Relaxed crystal structures

YAgS2 (Pnma), relaxed in r2SCAN:
{"group": "Pnma", "cell": {"a": 13.462, "b": 4.058, "c": 6.682}, "sites": [["Y", "4c", 0.137, 0.25, 0.9887], ["Ag", "4c", 0.0717, 0.75, 0.4204], ["S", "4c", 0.0366, 0.75, 0.7868], ["S", "4c", 0.2204, 0.75, 0.1987]]}

As2P2S4 (C2/c), relaxed in r2SCAN:
{"group": "C2/c", "cell": {"a": 10.207, "b": 9.322, "c": 9.078, "beta": 102.3}, "sites": [["P", "8f", 0.004, 0.2002, 0.0713], ["As", "8f", 0.1522, 0.39, 0.3746], ["S", "4e", 0, 0.0562, 0.25], ["S", "4e", 0, 0.5447, 0.25], ["S", "8f", 0.1906, 0.2944, 0.1598]]}

As2P2S4 (P21/c), relaxed in r2SCAN:
{"group": "P2_1/c", "cell": {"a": 9.993, "b": 9.847, "c": 8.775, "beta": 98.5}, "sites": [["P", "4e", 0.3091, 0.6247, 0.0586], ["As", "4e", 0.0822, 0.5418, 0.3194], ["As", "4e", 0.3684, 0.3663, 0.3421], ["P", "4e", 0.1547, 0.3557, 0.1768], ["S", "4e", 0.1689, 0.7117, 0.1886], ["S", "4e", 0.2522, 0.4771, 0.5083], ["S", "4e", 0.4631, 0.5337, 0.216], ["S", "4e", 0.1973, 0.4454, 0.9757]]}

As2P2S4 (C2/c), relaxed in r2SCAN:
{"group": "C2/c", "cell": {"a": 10.075, "b": 9.628, "c": 8.94, "beta": 102.52}, "sites": [["As", "8f", -0.0075, 0.2081, 0.0564], ["P", "8f", 0.1522, 0.3915, 0.3611], ["S", "4e", 0, 0.0593, 0.25], ["S", "4e", 0, 0.5314, 0.25], ["S", "8f", 0.1965, 0.3012, 0.1653]]}

LuAgS2 (Pnma), relaxed in r2SCAN:
{"group": "Pnma", "cell": {"a": 13.18, "b": 3.958, "c": 6.652}, "sites": [["Lu", "4c", 0.1373, 0.25, 0.9898], ["Ag", "4c", 0.0756, 0.75, 0.4277], ["S", "4c", 0.0369, 0.75, 0.7925], ["S", "4c", 0.2233, 0.75, 0.1957]]}
